Relaxed structures: Fm-3m Au(111) on P63/mmc MoS2(0001)

9 cells of Au(111) on 7 of MoS2(0001), with [01-1] along [5-4-10]; the film is strained by −3.7% and −3.7% in the plane and +4.9% along its normal. The learned potential PET-MAD placed the film on the substrate, for up to three pairs of terminations. DFT then relaxed up to 6 Å on each side of the interface, with the rest of the substrate held and the rest of the film rigid, and the same atoms of each slab alone.

The interface (Au45Mo28S56), relaxed in r2SCAN+rVV10:
129
Lattice="-1.5874 8.2483 0 -6.3495 -5.4989 0 0 0 48" pbc="T T F"
S -6.351 -1.832 6.633
S -3.176 -1.832 6.633
S -4.763 0.918 6.633
S -1.589 0.918 6.633
S -6.351 3.667 6.633
S -3.176 3.667 6.633
S -1.589 6.417 6.633
Mo -6.352 -3.666 8.188
Mo -4.764 -0.916 8.188
Mo -1.59 -0.916 8.188
Mo -6.352 1.833 8.188
Mo -3.177 1.833 8.188
Mo -4.764 4.583 8.188
Mo -1.59 4.583 8.188
S -6.352 -1.831 9.744
S -3.177 -1.831 9.744
S -4.764 0.918 9.744
S -1.589 0.918 9.744
S -6.352 3.668 9.744
S -3.177 3.668 9.744
S -1.589 6.417 9.744
S -6.349 -3.666 12.794
S -4.762 -0.916 12.794
S -1.587 -0.916 12.794
S -6.349 1.833 12.794
S -3.175 1.833 12.794
S -4.762 4.582 12.794
S -1.587 4.582 12.794
Mo -6.349 -1.833 14.349
Mo -3.175 -1.833 14.349
Mo -4.762 0.916 14.349
Mo -1.587 0.916 14.349
Mo -6.349 3.666 14.349
Mo -3.175 3.666 14.349
Mo -1.587 6.415 14.349
S -6.349 -3.666 15.905
S -4.762 -0.916 15.905
S -1.587 -0.916 15.905
S -6.349 1.833 15.905
S -3.175 1.833 15.905
S -4.762 4.582 15.905
S -1.587 4.582 15.905
S -6.349 -1.833 18.995
S -3.175 -1.833 18.995
S -4.762 0.916 18.995
S -1.587 0.916 18.995
S -6.349 3.666 18.995
S -3.175 3.666 18.995
S -1.587 6.415 18.995
Mo -6.349 -3.666 20.55
Mo -4.762 -0.916 20.55
Mo -1.587 -0.916 20.55
Mo -6.349 1.833 20.55
Mo -3.175 1.833 20.55
Mo -4.762 4.582 20.55
Mo -1.587 4.582 20.55
S -6.349 -1.833 22.106
S -3.175 -1.833 22.106
S -4.762 0.916 22.106
S -1.587 0.916 22.106
S -6.349 3.666 22.106
S -3.175 3.666 22.106
S -1.587 6.415 22.106
S -6.344 -3.667 25.185
S -4.756 -0.917 25.184
S -1.584 -0.916 25.183
S -6.343 1.831 25.184
S -3.171 1.831 25.184
S -4.759 4.579 25.183
S -1.58 4.581 25.182
Mo -6.344 -1.834 26.741
Mo -3.17 -1.837 26.739
Mo -4.758 0.914 26.742
Mo -1.583 0.916 26.741
Mo -6.346 3.662 26.741
Mo -3.169 3.665 26.738
Mo -1.584 6.414 26.738
S -6.343 -3.665 28.3
S -4.753 -0.924 28.297
S -1.585 -0.915 28.295
S -6.353 1.831 28.298
S -3.167 1.837 28.296
S -4.756 4.575 28.296
S -1.579 4.585 28.296
Au -6.317 -3.61 31.171
Au -7.365 1.896 31.244
Au -5.247 3.734 31.249
Au -4.204 -1.771 31.252
Au -6.847 -0.856 31.251
Au -2.083 0.046 31.258
Au -4.728 0.979 31.294
Au -2.61 2.798 31.261
Au -3.133 5.555 31.274
Au -4.705 -3.235 33.743
Au -0.464 0.436 33.738
Au -0.993 3.178 33.747
Au -2.585 -1.401 33.769
Au -5.232 -0.486 33.776
Au -3.109 1.348 33.776
Au -5.757 2.271 33.77
Au -3.639 4.098 33.771
Au -1.523 5.935 33.767
Au -5.72 -1.899 36.246
Au -3.604 -0.066 36.246
Au -6.25 0.85 36.246
Au -1.487 1.766 36.246
Au -4.133 2.683 36.246
Au -6.779 3.6 36.246
Au -2.017 4.516 36.246
Au -4.662 5.432 36.246
Au -2.546 7.265 36.246
Au -6.246 -3.429 38.748
Au -4.13 -1.596 38.748
Au -6.775 -0.68 38.748
Au -2.013 0.237 38.748
Au -4.659 1.153 38.748
Au -7.305 2.07 38.748
Au -2.542 2.986 38.748
Au -5.188 3.903 38.748
Au -3.071 5.736 38.748
Au -4.661 -3.122 41.314
Au -2.545 -1.289 41.314
Au -5.19 -0.372 41.314
Au -0.428 0.544 41.314
Au -3.074 1.461 41.314
Au -5.72 2.377 41.314
Au -0.957 3.294 41.314
Au -3.603 4.21 41.314
Au -1.486 6.043 41.314

The strained slab of Fm-3m Au(111) alone (Au45), relaxed in r2SCAN+rVV10:
45
Lattice="-1.5874 8.2483 0 -6.3495 -5.4989 0 0 0 24" pbc="T T F"
Au -6.323 -3.641 7.01
Au -4.206 -1.808 7.01
Au -6.852 -0.891 7.011
Au -2.09 0.025 7.009
Au -4.736 0.942 7.01
Au -7.381 1.858 7.009
Au -2.619 2.775 7.01
Au -5.265 3.691 7.01
Au -3.148 5.524 7.01
Au -4.723 -3.305 9.52
Au -2.606 -1.472 9.52
Au -5.252 -0.556 9.521
Au -0.49 0.361 9.52
Au -3.136 1.277 9.521
Au -5.781 2.194 9.52
Au -1.019 3.11 9.521
Au -3.665 4.027 9.521
Au -1.548 5.859 9.52
Au -5.76 -2.037 12.006
Au -3.644 -0.204 12.006
Au -6.29 0.712 12.006
Au -1.527 1.629 12.006
Au -4.173 2.545 12.006
Au -6.819 3.462 12.006
Au -2.057 4.378 12.006
Au -4.702 5.295 12.006
Au -2.586 7.128 12.006
Au -6.286 -3.567 14.509
Au -4.17 -1.734 14.509
Au -6.815 -0.817 14.509
Au -2.053 0.099 14.509
Au -4.699 1.016 14.509
Au -7.345 1.932 14.509
Au -2.582 2.849 14.509
Au -5.228 3.765 14.509
Au -3.111 5.598 14.509
Au -4.701 -3.259 17.074
Au -2.585 -1.426 17.074
Au -5.23 -0.51 17.074
Au -0.468 0.407 17.074
Au -3.114 1.323 17.074
Au -5.759 2.24 17.074
Au -0.997 3.156 17.074
Au -3.643 4.072 17.074
Au -1.526 5.905 17.074
